Relaxed structures from a DFT study of Ti on Al's site at the prismatic stacking fault on (11-20) in AlN (P63mc)

They can include metastable forms and reference structures, such as a clean host or a free molecule. Learned potentials proposed many of the starting structures, and made any amorphous part.

A guest at one site (Al119N120Ti, charge +1), relaxed in r2SCAN:
240
Lattice="9.9579 0 0 0 10.7633 0 -2.4895 0 23.4933" pbc="T T T"
Ti 0.041 0.897 0.718
N 3.056 0.898 0.718
Al 4.978 0.897 0.718
N 8.068 0.898 0.718
N 0.593 4.482 0.718
Al 2.497 4.489 0.718
N 5.571 4.485 0.718
Al 7.467 4.489 0.718
Al 0.003 6.281 0.718
N 3.082 6.28 0.718
Al 4.982 6.281 0.718
N 8.063 6.279 0.718
N 0.603 9.828 0.718
Al 2.531 9.846 0.718
Al 7.457 9.836 0.718
N 5.565 9.868 0.718
N 0.603 1.811 2.304
Al 2.532 1.804 2.292
N 5.566 1.792 2.27
Al 7.458 1.809 2.301
Al -0.004 3.627 2.286
N 3.083 3.593 2.273
Al 4.985 3.597 2.276
N 8.061 3.589 2.273
N 0.595 7.167 2.275
Al 2.497 7.17 2.278
N 5.572 7.175 2.272
Al 7.469 7.168 2.277
Al -0.004 8.941 2.305
N 3.083 8.968 2.275
Al 4.985 8.965 2.282
N 8.061 8.969 2.272
N 3.084 0.897 3.83
Al 4.986 0.893 3.839
N 8.062 0.899 3.826
N 0.597 4.486 3.832
Al 2.499 4.489 3.837
N 5.574 4.484 3.826
Al 7.471 4.49 3.839
Al 0.005 6.278 3.841
N 3.085 6.281 3.827
Al 4.985 6.279 3.833
N 8.065 6.281 3.826
N 0.594 9.865 3.826
Al 2.498 9.864 3.836
N 5.573 9.865 3.826
Al 7.469 9.864 3.837
Al -0.003 0.885 3.872
N 0.598 1.793 5.389
Al 2.5 1.799 5.394
N 5.575 1.791 5.381
Al 7.473 1.8 5.395
Al 0.007 3.588 5.393
N 3.086 3.591 5.381
Al 4.986 3.587 5.388
N 8.066 3.591 5.381
N 0.598 7.174 5.383
Al 2.499 7.178 5.388
N 5.576 7.173 5.381
Al 7.475 7.178 5.388
Al 0.008 8.964 5.395
N 3.086 8.973 5.381
Al 4.986 8.965 5.389
N 8.067 8.973 5.38
Al 0.007 0.887 6.947
N 3.089 0.905 6.935
Al 4.987 0.887 6.94
N 8.068 0.905 6.934
N 0.6 4.478 6.935
Al 2.498 4.496 6.939
N 5.578 4.477 6.933
Al 7.476 4.496 6.939
Al 0.008 6.269 6.94
N 3.089 6.287 6.934
Al 4.987 6.269 6.938
N 8.068 6.287 6.933
N 0.599 9.86 6.935
Al 2.498 9.877 6.94
N 5.578 9.859 6.933
Al 7.476 9.876 6.939
N 0.609 1.787 8.487
Al 2.501 1.817 8.497
N 5.588 1.786 8.483
Al 7.479 1.817 8.497
Al 0.011 3.567 8.497
N 3.098 3.597 8.484
Al 4.99 3.567 8.495
N 8.077 3.597 8.483
N 0.609 7.168 8.484
Al 2.501 7.198 8.495
N 5.588 7.167 8.483
Al 7.479 7.198 8.495
Al 0.011 8.947 8.497
Al 4.99 8.947 8.495
N 3.098 8.978 8.484
N 8.077 8.979 8.483
Al 0.019 0.895 10.015
Al 4.999 0.894 10.013
N 3.103 0.96 10.011
N 8.082 0.96 10.01
N 0.613 4.423 10.011
N 5.592 4.423 10.01
Al 2.509 4.489 10.013
Al 7.488 4.489 10.013
Al 0.02 6.277 10.013
N 3.103 6.342 10.011
Al 4.998 6.276 10.013
N 8.082 6.342 10.01
N 0.613 9.805 10.011
N 5.592 9.804 10.01
Al 2.509 9.87 10.013
Al 7.488 9.869 10.013
Al 2.51 0.894 11.816
Al 7.488 0.894 11.815
N 0.614 0.96 11.814
N 5.593 0.96 11.813
N 3.103 4.423 11.813
N 8.082 4.423 11.813
Al 0.02 4.488 11.815
Al 4.999 4.488 11.815
N 0.614 6.342 11.814
Al 2.51 6.276 11.815
N 5.593 6.342 11.813
Al 7.488 6.277 11.815
N 3.103 9.804 11.814
N 8.082 9.804 11.813
Al 0.02 9.869 11.816
Al 4.999 9.869 11.815
Al 0.013 1.817 13.332
N 3.1 1.786 13.34
Al 4.992 1.816 13.332
N 8.079 1.786 13.339
N 0.611 3.597 13.34
Al 2.502 3.566 13.333
N 5.59 3.597 13.34
Al 7.481 3.567 13.332
Al 0.013 7.198 13.333
N 3.1 7.167 13.341
Al 4.992 7.198 13.332
N 8.079 7.168 13.34
Al 2.503 8.948 13.333
Al 7.481 8.948 13.332
N 0.611 8.978 13.34
N 5.59 8.978 13.34
N 0.602 0.905 14.889
Al 2.5 0.887 14.889
N 5.581 0.905 14.889
Al 7.479 0.887 14.887
Al 0.011 4.496 14.889
N 3.092 4.477 14.89
Al 4.99 4.495 14.889
N 8.071 4.478 14.889
N 0.602 6.287 14.89
Al 2.5 6.269 14.889
N 5.581 6.287 14.89
Al 7.479 6.269 14.888
Al 0.011 9.877 14.889
N 3.092 9.859 14.89
Al 4.99 9.877 14.889
N 8.071 9.86 14.889
Al 0.012 1.798 16.436
N 3.09 1.792 16.442
Al 4.99 1.798 16.436
N 8.07 1.793 16.439
N 0.601 3.591 16.442
Al 2.501 3.586 16.438
N 5.58 3.591 16.442
Al 7.48 3.586 16.436
Al 0.012 7.179 16.438
N 3.09 7.173 16.442
Al 4.99 7.179 16.438
N 8.07 7.174 16.441
N 0.601 8.972 16.442
Al 2.501 8.967 16.438
N 5.58 8.972 16.442
Al 7.48 8.967 16.436
N 0.599 0.898 17.995
Al 2.499 0.895 17.988
N 5.578 0.898 17.996
Al 7.477 0.895 17.98
N -1.89 4.485 17.995
Al 0.01 4.487 17.988
N 3.089 4.484 17.997
Al 4.988 4.487 17.988
N 0.6 6.28 17.997
Al 2.499 6.278 17.99
N 5.579 6.28 17.997
Al 7.478 6.278 17.987
N -1.89 9.867 17.995
Al 0.01 9.868 17.988
N 3.089 9.866 17.997
Al 4.988 9.867 17.988
N -1.891 1.795 19.542
Al 0.01 1.796 19.536
Al 4.983 1.797 19.535
N 0.597 3.588 19.55
Al 2.497 3.589 19.542
Al 7.475 3.59 19.537
N -1.891 7.176 19.548
Al 0.009 7.176 19.541
Al 4.986 7.176 19.541
N 0.597 8.97 19.549
Al 2.497 8.967 19.54
Al 7.476 8.966 19.534
N 3.086 1.794 19.55
N 5.576 3.588 19.55
N 3.087 7.176 19.55
N 5.577 8.971 19.551
N 0.595 0.896 21.1
Al 2.496 0.894 21.091
N 5.573 0.898 21.103
Al 7.465 0.885 21.058
N -1.893 4.487 21.097
Al 0.009 4.489 21.092
N 3.084 4.484 21.104
Al 4.981 4.489 21.091
N 0.596 6.28 21.103
Al 2.496 6.28 21.096
N 5.575 6.28 21.103
Al 7.474 6.279 21.089
N -1.895 9.866 21.104
Al 0.009 9.864 21.093
N 3.084 9.866 21.104
Al 4.979 9.863 21.093
N -1.887 1.811 22.626
Al 0.042 1.803 22.638
Al 4.968 1.809 22.628
Al 7.464 3.627 22.644
Al 7.464 8.942 22.624
Al 2.495 8.965 22.648
N 3.076 1.792 22.66
N 0.594 3.592 22.657
Al 2.495 3.597 22.654
N 5.572 3.589 22.657
N -1.894 7.167 22.655
Al 0.008 7.169 22.652
N 3.083 7.175 22.658
Al 4.98 7.168 22.652
N 0.594 8.968 22.654
N 5.572 8.969 22.657

A guest at one site (Al119N120Ti, charge +1), relaxed in r2SCAN:
240
Lattice="9.9579 0 0 0 10.7633 0 -2.4895 0 23.4933" pbc="T T T"
Al 0.006 0.892 0.729
N 3.083 0.897 0.719
N 8.063 0.895 0.722
N 0.587 4.483 0.717
Al 2.479 4.5 0.749
Al 7.511 4.494 0.739
Al 0.006 6.288 0.723
N 3.083 6.28 0.719
Al 4.975 6.318 0.733
N 8.063 6.283 0.72
N 0.594 9.866 0.719
Al 2.491 9.859 0.724
N 5.575 9.858 0.722
Al 7.477 9.86 0.725
Al 4.975 0.869 0.752
N 5.582 4.502 0.751
N 0.595 1.793 2.273
Al 2.491 1.791 2.284
N 5.574 1.793 2.273
Al 7.478 1.791 2.283
Al 0.007 3.584 2.286
N 3.084 3.589 2.274
Al 4.976 3.576 2.319
N 8.064 3.587 2.277
N 0.595 7.175 2.273
Al 2.492 7.181 2.285
N 5.576 7.178 2.279
Al 7.478 7.18 2.284
Al 0.007 8.97 2.28
N 3.086 8.971 2.274
Al 4.985 8.97 2.287
N 8.065 8.971 2.274
Al 0.008 0.894 3.836
N 3.088 0.899 3.826
Al 4.987 0.893 3.842
N 8.066 0.899 3.827
N 0.597 4.484 3.826
Al 2.494 4.489 3.842
N 5.578 4.485 3.835
Al 7.479 4.488 3.841
Al 0.008 6.279 3.835
N 3.087 6.28 3.826
Al 4.986 6.28 3.84
N 8.066 6.28 3.827
N 0.598 9.866 3.826
Al 2.497 9.868 3.835
N 5.578 9.867 3.828
Al 7.478 9.867 3.836
N 0.6 1.792 5.381
Al 2.499 1.796 5.388
N 5.579 1.793 5.383
Al 7.479 1.797 5.389
Al 0.01 3.585 5.389
N 3.089 3.59 5.382
Al 4.989 3.585 5.396
N 8.068 3.591 5.383
N 0.6 7.173 5.381
Al 2.499 7.18 5.388
N 5.579 7.174 5.383
Al 7.479 7.18 5.389
Al 0.01 8.967 5.387
N 3.09 8.973 5.381
Al 4.989 8.967 5.389
N 8.068 8.973 5.382
Al 0.01 0.887 6.937
N 3.091 0.905 6.933
Al 4.989 0.887 6.939
N 8.07 0.905 6.934
N 0.601 4.478 6.934
Al 2.499 4.496 6.938
N 5.581 4.479 6.937
Al 7.479 4.496 6.939
Al 0.01 6.269 6.936
N 3.091 6.287 6.933
Al 4.989 6.27 6.938
N 8.07 6.287 6.934
N 0.601 9.859 6.933
Al 2.499 9.877 6.936
N 5.581 9.86 6.934
Al 7.479 9.877 6.937
N 0.61 1.786 8.483
Al 2.502 1.816 8.493
N 5.59 1.786 8.484
Al 7.481 1.816 8.494
Al 0.013 3.566 8.493
N 3.1 3.597 8.483
Al 4.992 3.566 8.495
N 8.079 3.597 8.484
N 0.61 7.168 8.483
Al 2.502 7.198 8.493
N 5.59 7.168 8.484
Al 7.481 7.198 8.494
Al 0.013 8.948 8.493
Al 4.992 8.948 8.494
N 3.1 8.979 8.483
N 8.079 8.979 8.483
Al 0.021 0.894 10.011
Al 5 0.894 10.011
N 3.104 0.96 10.01
N 8.083 0.96 10.01
N 0.614 4.423 10.01
N 5.593 4.423 10.011
Al 2.51 4.489 10.01
Al 7.489 4.488 10.011
Al 0.021 6.277 10.01
N 3.104 6.342 10.01
Al 5 6.277 10.011
N 8.083 6.342 10.01
N 0.614 9.804 10.01
N 5.593 9.804 10.01
Al 2.51 9.87 10.01
Al 7.489 9.87 10.011
Al 2.51 0.894 11.812
Al 7.489 0.894 11.813
N 0.614 0.96 11.813
N 5.593 0.96 11.813
N 3.104 4.423 11.812
N 8.083 4.423 11.813
Al 0.02 4.488 11.812
Al 5 4.488 11.813
N 0.614 6.342 11.813
Al 2.51 6.277 11.812
N 5.593 6.342 11.813
Al 7.489 6.277 11.813
N 3.104 9.804 11.813
N 8.083 9.804 11.813
Al 0.02 9.87 11.813
Al 5 9.87 11.813
Al 0.013 1.816 13.33
N 3.1 1.786 13.339
Al 4.992 1.816 13.33
N 8.079 1.786 13.34
N 0.61 3.597 13.34
Al 2.502 3.566 13.328
N 5.59 3.597 13.34
Al 7.481 3.566 13.33
Al 0.013 7.198 13.33
N 3.1 7.168 13.339
Al 4.992 7.199 13.33
N 8.079 7.168 13.34
Al 2.502 8.948 13.33
Al 7.481 8.948 13.331
N 0.611 8.979 13.34
N 5.59 8.979 13.34
N 0.601 0.905 14.89
Al 2.5 0.887 14.885
N 5.58 0.905 14.889
Al 7.479 0.887 14.887
Al 0.009 4.496 14.885
N 3.091 4.479 14.886
Al 4.99 4.496 14.885
N 8.07 4.478 14.89
N 0.601 6.287 14.89
Al 2.499 6.27 14.885
N 5.58 6.287 14.89
Al 7.479 6.269 14.887
Al 0.01 9.877 14.887
N 3.091 9.86 14.889
Al 4.989 9.877 14.887
N 8.07 9.859 14.89
Al 0.009 1.796 16.435
N 3.089 1.793 16.441
Al 4.99 1.797 16.435
N 8.068 1.792 16.442
N 0.6 3.59 16.441
Al 2.499 3.585 16.427
N 5.579 3.591 16.441
Al 7.478 3.585 16.435
Al 0.01 7.18 16.435
N 3.09 7.174 16.44
Al 4.99 7.18 16.435
N 8.068 7.173 16.443
N 0.6 8.973 16.442
Al 2.5 8.967 16.434
N 5.579 8.973 16.442
Al 7.479 8.967 16.437
N 0.599 0.899 17.998
Al 2.497 0.893 17.981
N 5.576 0.899 17.997
Al 7.476 0.894 17.987
N -1.893 4.484 17.997
Al 0.005 4.489 17.982
N 3.088 4.485 17.989
Al 4.989 4.488 17.983
N 0.598 6.28 17.997
Al 2.496 6.28 17.983
N 5.576 6.28 17.997
Al 7.476 6.279 17.989
N -1.892 9.866 17.997
Al 0.007 9.868 17.988
N 3.088 9.867 17.995
Al 4.989 9.867 17.988
Al 0.001 1.791 19.54
Al 4.988 1.791 19.54
N 0.594 3.589 19.55
Al 2.486 3.576 19.505
N 5.574 3.587 19.547
Al 7.476 3.584 19.538
Al 0.003 7.181 19.538
N 3.087 7.178 19.544
Al 4.989 7.18 19.539
N 0.597 8.971 19.55
Al 2.495 8.97 19.536
N 5.575 8.971 19.549
Al 7.475 8.97 19.543
N -1.895 1.793 19.55
N 3.084 1.793 19.55
N -1.894 7.175 19.551
N 0.593 0.897 21.104
Al 2.486 0.869 21.071
N 5.573 0.895 21.101
Al 7.475 0.892 21.095
N -1.902 4.483 21.107
Al -0.01 4.5 21.075
N 3.093 4.502 21.073
Al 5.021 4.494 21.085
N 0.593 6.28 21.104
Al 2.485 6.318 21.091
N 5.573 6.283 21.104
Al 7.475 6.288 21.101
N -1.896 9.866 21.105
Al 0.002 9.859 21.099
N 3.085 9.858 21.102
Al 4.987 9.86 21.099
N -1.903 1.796 22.658
Al -0.011 1.763 22.658
N 3.093 1.756 22.658
Al 5.021 1.774 22.658
N 0.6 3.589 22.658
Ti 2.531 3.588 22.658
N 5.546 3.588 22.658
Al 7.468 3.588 22.658
N -1.897 7.176 22.658
Al -0.001 7.18 22.658
N 3.083 7.173 22.658
Al 4.987 7.179 22.658
N 0.595 8.97 22.658
Al 2.493 8.972 22.658
N 5.572 8.971 22.658
Al 7.472 8.972 22.658
